Relaxed structures: LaScNi2Sn2

Films of LaScNi2Sn2 with (10-10) faces were cut to different thicknesses. Each has the bulk's composition, and bare surfaces. The in-plane lattice was held at the bulk's, and all atoms relaxed.

The (10-10) surface of LaScNi2Sn2 (P-3m1), 3.8 Å film, relaxed in r2SCAN:
6
Lattice="7.3461 0 0 0 4.4438 0 0 0 15.5485" pbc="T T F"
Sn 2.193 0 6.275
Ni 4.747 0 6.82
La 0 2.222 7.774
Sc 3.673 2.222 7.774
Ni 2.599 0 8.728
Sn 5.153 0 9.273

The (10-10) surface of LaScNi2Sn2 (P-3m1), 3.8 Å film, relaxed in PBEsol:
6
Lattice="7.2186 0 0 0 4.4143 0 0 0 15.5485" pbc="T T F"
Sn 2.214 0 6.206
Ni 4.753 0 6.879
La 0 2.207 7.774
Sc 3.609 2.207 7.774
Ni 2.465 0 8.669
Sn 5.004 0 9.343

The (10-10) surface of LaScNi2Sn2 (P-3m1), 7.6 Å film, relaxed in r2SCAN:
12
Lattice="7.3461 0 0 0 4.4438 0 0 0 19.3711" pbc="T T F"
Sn 2.217 0 6.358
Ni 4.721 0 6.766
La 0.011 2.222 7.564
Sc 3.709 2.222 7.762
Ni 2.477 0 8.989
Sn 5.34 0 9.152
Sn 2.006 2.222 10.219
Ni 4.869 2.222 10.382
Sc 3.637 0 11.61
La 7.335 0 11.807
Ni 2.626 2.222 12.605
Sn 5.129 2.222 13.013

The (10-10) surface of LaScNi2Sn2 (P-3m1), 7.6 Å film, relaxed in PBEsol:
12
Lattice="7.2186 0 0 0 4.4143 0 0 0 19.3711" pbc="T T F"
Sn 2.188 0 6.362
Ni 4.691 0 6.807
La 7.206 2.207 7.553
Sc 3.669 2.207 7.767
Ni 2.458 0 8.976
Sn 5.284 0 9.194
Sn 1.935 2.207 10.177
Ni 4.76 2.207 10.396
Sc 3.55 0 11.604
La 0.012 0 11.818
Ni 2.528 2.207 12.564
Sn 5.03 2.207 13.009

The (10-10) surface of LaScNi2Sn2 (P-3m1), 11.5 Å film, relaxed in r2SCAN:
18
Lattice="7.3461 0 0 0 4.4438 0 0 0 23.1938" pbc="T T F"
Sn 2.129 0 6.349
Ni 4.616 0 6.675
La 0.033 2.222 7.724
Sc 3.637 2.222 7.721
Ni 2.373 0 8.99
Sn 5.249 0 9.063
Sn 2.109 2.222 10.31
Ni 4.863 2.222 10.316
La 0 0 11.597
Sc 3.673 0 11.597
Ni 2.483 2.222 12.878
Sn 5.237 2.222 12.884
Sn 2.097 0 14.131
Ni 4.973 0 14.203
Sc 3.71 2.222 15.472
La 7.313 2.222 15.47
Ni 2.73 0 16.519
Sn 5.217 0 16.845

The (10-10) surface of LaScNi2Sn2 (P-3m1), 11.5 Å film, relaxed in PBEsol:
18
Lattice="7.2186 0 0 0 4.4143 0 0 0 23.1938" pbc="T T F"
Sn 2.101 0 6.372
Ni 4.589 0 6.696
La 0.023 2.207 7.747
Sc 3.594 2.207 7.73
Ni 2.323 0 8.999
Sn 5.168 0 9.091
Sn 2.065 2.207 10.305
Ni 4.802 2.207 10.337
La 0 0 11.597
Sc 3.609 0 11.597
Ni 2.417 2.207 12.857
Sn 5.154 2.207 12.889
Sn 2.05 0 14.103
Ni 4.896 0 14.195
La 7.196 2.207 15.447
Sc 3.625 2.207 15.464
Ni 2.629 0 16.498
Sn 5.118 0 16.822

The (10-10) surface of LaScNi2Sn2 (P-3m1), 15.3 Å film, relaxed in r2SCAN:
24
Lattice="7.3461 0 0 0 4.4438 0 0 0 27.0165" pbc="T T F"
Sn 2.14 0 6.341
Ni 4.629 0 6.673
La 0.026 2.222 7.687
Sc 3.645 2.222 7.718
Ni 2.372 0 8.981
Sn 5.259 0 9.063
Sn 2.095 2.222 10.286
Ni 4.859 2.222 10.298
La 0.018 0 11.628
Sc 3.648 0 11.576
Ni 2.453 2.222 12.861
Sn 5.21 2.222 12.853
Sn 2.136 0 14.163
Ni 4.893 0 14.155
Sc 3.698 2.222 15.44
La 7.328 2.222 15.389
Ni 2.487 0 16.719
Sn 5.252 0 16.73
Sn 2.088 2.222 17.953
Ni 4.974 2.222 18.035
Sc 3.701 0 19.298
La 7.32 0 19.33
Ni 2.718 2.222 20.343
Sn 5.206 2.222 20.676

The (10-10) surface of LaScNi2Sn2 (P-3m1), 15.3 Å film, relaxed in PBEsol:
24
Lattice="7.2186 0 0 0 4.4143 0 0 0 27.0165" pbc="T T F"
Sn 2.109 0 6.38
Ni 4.601 0 6.706
La 0.013 2.207 7.725
Sc 3.604 2.207 7.738
Ni 2.326 0 9.005
Sn 5.179 0 9.104
Sn 2.054 2.207 10.295
Ni 4.8 2.207 10.324
La 0.02 0 11.636
Sc 3.583 0 11.596
Ni 2.387 2.207 12.857
Sn 5.133 2.207 12.859
Sn 2.085 0 14.157
Ni 4.832 0 14.16
Sc 3.636 2.207 15.421
La 7.198 2.207 15.381
Ni 2.419 0 16.693
Sn 5.165 0 16.722
Sn 2.04 2.207 17.913
Ni 4.892 2.207 18.011
Sc 3.615 0 19.278
La 7.205 0 19.292
Ni 2.618 2.207 20.311
Sn 5.109 2.207 20.636
